Relaxed surfaces of Ti3NO (Imm2)

Miller indices refer to the conventional cell with roughly a = 3.0 Å, b = 4.2 Å, c = 8.9 Å. A slab's termination, or an adsorbate's site, needn't be the most stable one. Unless it was free, the lattice is the bulk crystal's, which may come from another functional.

A (103) slab (6 N, 6 O and 18 Ti atoms), relaxed in r2SCAN with the first 10 atoms held:
30
Lattice="4.2005 0 0 -2.1002 6.3248 0 0 0 25.3501" pbc="T T F"
Ti 0 0.059 11.604
N 2.1 0.075 11.619
Ti 2.1 2.129 11.566
O 2.1 4.26 11.588
Ti 0 4.349 11.676
Ti 2.1 0.054 13.674
O 2.1 2.185 13.696
N 0 4.325 13.727
Ti 2.1 4.309 13.712
Ti 0 2.274 13.784
N 2.1 4.262 7.216
O 0 2.062 7.299
Ti 2.1 2.273 7.523
Ti 0 4.221 7.472
Ti 2.1 6.242 7.524
O 0 0.061 9.524
Ti 0 2.163 9.459
N 2.1 2.155 9.522
Ti 2.1 4.238 9.471
Ti 2.1 0.071 9.556
O 2.1 0.146 15.753
N 0 2.196 15.797
Ti 2.1 2.301 15.818
Ti 0 4.316 15.802
Ti 0 0.112 15.9
Ti 2.1 0.066 17.783
Ti 0 2.25 17.777
Ti 2.1 4.481 17.829
N 0 0.204 18.068
O 0 4.33 18.073

A (010) slab (6 N, 6 O and 18 Ti atoms), relaxed in r2SCAN:
30
Lattice="2.958 0 0 0 9.0147 0 0 0 25.2011" pbc="T T F"
O 1.479 7.511 7.149
N 1.479 1.504 7.197
Ti 0 0.063 7.401
Ti 0 2.84 7.465
Ti 0 6.124 7.527
Ti 1.479 1.456 9.434
Ti 1.479 7.492 9.441
O 0 3.015 9.479
Ti 1.479 4.564 9.501
N 0 6.022 9.499
Ti 0 2.88 11.54
Ti 0 6.039 11.541
Ti 0 0.061 11.62
N 1.479 1.469 11.556
O 1.479 7.557 11.565
O 0 3.05 13.636
Ti 1.479 4.568 13.581
N 0 5.977 13.645
Ti 1.479 1.531 13.66
Ti 1.479 7.387 13.661
Ti 0 0.057 15.7
N 1.479 1.514 15.702
O 1.479 7.523 15.723
Ti 0 2.984 15.76
Ti 0 5.963 15.767
Ti 1.479 1.616 17.674
Ti 1.479 7.347 17.736
Ti 1.479 4.571 17.8
N 0 6.011 18.004
O 0 3.004 18.052

A (105) slab (7 N, 7 O and 21 Ti atoms), relaxed in r2SCAN with the first 13 atoms held:
35
Lattice="4.2005 0 0 -2.1002 8.6603 0 0 0 24.9366" pbc="T T F"
Ti 2.1 6.785 10.536
N 0 0.127 10.98
Ti 2.1 0.116 10.961
Ti 0 2.133 11.429
O 0 4.194 11.969
Ti 2.1 4.26 12.076
Ti 0 6.251 12.501
N 2.1 6.262 12.519
Ti 2.1 8.268 12.968
O 0 1.668 13.508
Ti 2.1 1.734 13.615
Ti 0 3.725 14.04
N 2.1 3.736 14.059
O 2.1 3.338 7.315
Ti 0 3.465 7.539
N 0 5.374 7.769
Ti 2.1 5.276 8.002
Ti 0 7.176 8.556
O 2.1 0.558 8.802
Ti 0 0.617 9.07
Ti 2.1 2.64 9.309
N 0 2.638 9.379
Ti 0 4.667 9.907
O 0 6.741 10.506
Ti 2.1 5.748 14.528
O 2.1 7.848 14.98
Ti 0 7.824 15.114
Ti 0 1.248 15.595
N 2.1 1.249 15.659
Ti 2.1 3.307 15.976
Ti 0 5.353 16.506
O 2.1 5.176 16.738
Ti 2.1 7.215 16.9
N 0 7.246 17.243
Ti 2.1 0.494 17.497

A (011) slab (4 N, 4 O and 12 Ti atoms), relaxed in r2SCAN with the first 8 atoms held:
20
Lattice="2.958 0 0 1.479 4.9727 0 0 0 28.6169" pbc="T T F"
N 1.479 4.899 11.758
Ti 2.958 3.606 12.36
O 1.479 2.215 13.008
Ti 2.958 0.833 13.652
Ti 1.479 2.989 14.965
N 2.958 1.701 15.565
Ti 1.479 0.407 16.168
O 1.479 3.99 16.816
Ti 2.958 4.451 7.535
N 1.479 3.122 7.824
Ti 2.958 1.92 8.502
O 1.479 0.501 9.243
Ti 1.479 4.05 9.849
Ti 1.479 1.223 11.156
Ti 2.958 2.59 17.468
Ti 1.479 4.727 18.774
N 2.958 3.381 19.334
Ti 1.479 2.058 20.029
O 2.958 0.77 20.769
Ti 2.958 4.35 21.025
